Relaxed surfaces of NdNaBr4 (P-1)

Miller indices refer to the conventional cell with roughly a = 7.0 Å, b = 7.5 Å, c = 7.2 Å, alpha = 89.8°, beta = 99.3°, gamma = 88.5°. A slab's termination, or an adsorbate's site, needn't be the most stable one. Unless it was free, the lattice is the bulk crystal's, which may come from another functional.

A (11-1) slab (24 Br, 6 Na and 6 Nd atoms), relaxed in r2SCAN:
36
Lattice="9.1762 0 0 -4.2558 9.1808 0 0 0 27.9956" pbc="T T F"
Br 4.282 5.792 7.806
Br 0.527 6.076 7.76
Br -2.108 8.952 8.404
Br 7.007 3.227 8.616
Nd -2.16 6.108 8.962
Na 4.522 1.641 9.298
Na -0.206 1.203 9.614
Nd 2.392 6.116 10.061
Br 2.168 8.929 10.196
Br 2.2 3.138 10.269
Br 5.167 6.835 11.097
Br -0.412 5.885 11.261
Br 5.197 2.919 12.269
Br -0.389 1.925 12.54
Br 2.57 5.75 13.108
Br -1.511 9.158 13.101
Nd 2.402 2.788 13.333
Na 5.049 7.966 13.841
Na -0.038 6.849 14.155
Nd 6.865 2.846 14.663
Br 6.522 5.656 14.894
Br 2.441 9.065 14.887
Br 0.48 3.708 15.456
Br 4.07 2.714 15.727
Br -3.753 8.929 16.735
Br -0.155 7.98 16.898
Br 7.067 2.496 17.727
Br 2.843 5.886 17.799
Nd 2.619 8.699 17.934
Na 0.297 4.431 18.381
Na 4.746 3.993 18.698
Nd -2.005 8.707 19.034
Br 2.26 2.407 19.38
Br -2.057 5.863 19.592
Br 4.484 8.739 20.236
Br 0.729 9.023 20.19

A (010) slab (16 Br, 4 Na and 4 Nd atoms), relaxed in r2SCAN:
24
Lattice="7.0766 0 0 -1.3133 7.1404 0 0 0 29.784" pbc="T T F"
Na 4.41 2.364 8.338
Br 5.306 5.007 8.287
Br 1.755 7.116 9.247
Br 2.063 3.545 9.593
Br 6.306 1.303 10.205
Nd 3.933 5.653 10.679
Nd 1.827 1.382 11.605
Br -0.526 5.722 12.033
Br 3.619 3.523 12.773
Br 2.694 7.085 13.036
Br 0.39 2.052 13.953
Na 1.16 4.865 14.497
Na 4.879 2.295 15.287
Br 5.649 5.109 15.831
Br 3.345 0.075 16.748
Br 2.42 3.637 17.011
Br 6.565 1.438 17.751
Nd 4.212 5.779 18.179
Nd 2.106 1.507 19.105
Br -0.267 5.858 19.579
Br 3.976 3.616 20.191
Br 4.284 0.045 20.537
Na 1.629 4.797 21.446
Br 0.733 2.154 21.497

A (01-1) slab (24 Br, 6 Na and 6 Nd atoms), relaxed in r2SCAN:
36
Lattice="7.0766 0 0 1.0376 10.3643 0 0 0 29.0875" pbc="T T F"
Br 7.41 5.642 7.738
Br 3.762 8.918 7.674
Br 3.662 4.223 8.02
Na 4.657 0.599 8.549
Br 7.249 1.824 8.83
Nd 5.04 6.677 8.941
Nd 1.495 4.078 10.035
Br 6.525 8.746 10.225
Na 2.18 9.819 10.363
Br 3.292 1.758 10.808
Br 2.721 6.771 10.752
Br 5.973 4.925 11.149
Br 6.322 0.872 12.937
Br 1.949 4.094 13.03
Br 3.428 9.494 13.219
Na 4.296 6.342 13.451
Nd 3.707 1.776 13.823
Br 6.966 7.396 14.035
Br 5.047 3.964 15.053
Nd 1.229 9.584 15.264
Na 0.641 5.018 15.637
Br 1.508 1.866 15.868
Br 2.987 7.266 16.057
Br 4.654 0.123 16.15
Br 6.04 6.435 17.939
Br 2.215 4.589 18.336
Br 1.644 9.602 18.28
Na 2.757 1.541 18.724
Br 5.489 2.614 18.862
Nd 3.441 7.282 19.052
Nd 6.973 4.683 20.146
Br 4.764 9.536 20.258
Na 6.318 0.396 20.538
Br 1.274 7.137 21.068
Br 4.603 5.718 21.35
Br 1.175 2.442 21.413

A (101) slab (24 Br, 6 Na and 6 Nd atoms), relaxed in r2SCAN with the first 12 atoms held:
36
Lattice="7.4981 0 0 0.2891 11.0133 0 0 0 28.8927" pbc="T T F"
Na 4.319 7.75 12.345
Br 1.806 5.963 12.566
Br 6.864 9.522 12.707
Br 3.121 9.906 13.911
Br 5.721 2.406 14.19
Nd 0.5 0.432 14.399
Nd 7.258 4.952 14.494
Br 2.037 2.979 14.703
Br 4.926 6.491 14.981
Br 1.183 6.876 16.186
Br 6.241 10.435 16.327
Na 3.729 8.648 16.548
Br 0.417 0.37 7.412
Na 1.749 2.757 7.861
Br 7.018 4.549 7.854
Br 3.013 4.76 9.338
Br 5.858 8.08 9.313
Nd 0.532 6.151 9.902
Br 2.066 8.622 9.868
Nd 7.268 10.563 9.912
Br 4.561 0.99 9.966
Br 0.936 1.521 11.544
Na 3.646 3.093 11.746
Br 5.958 5.125 11.754
Br 1.8 0.259 17.138
Na 4.112 2.291 17.146
Br 6.823 3.863 17.349
Br 3.197 4.394 18.927
Nd 0.779 5.835 18.98
Br 5.981 7.775 19.025
Nd 7.515 10.246 18.991
Br 4.745 0.625 19.555
Br 2.189 8.317 19.58
Br 0.74 0.835 21.038
Na 6.009 2.627 21.031
Br 7.341 5.014 21.481
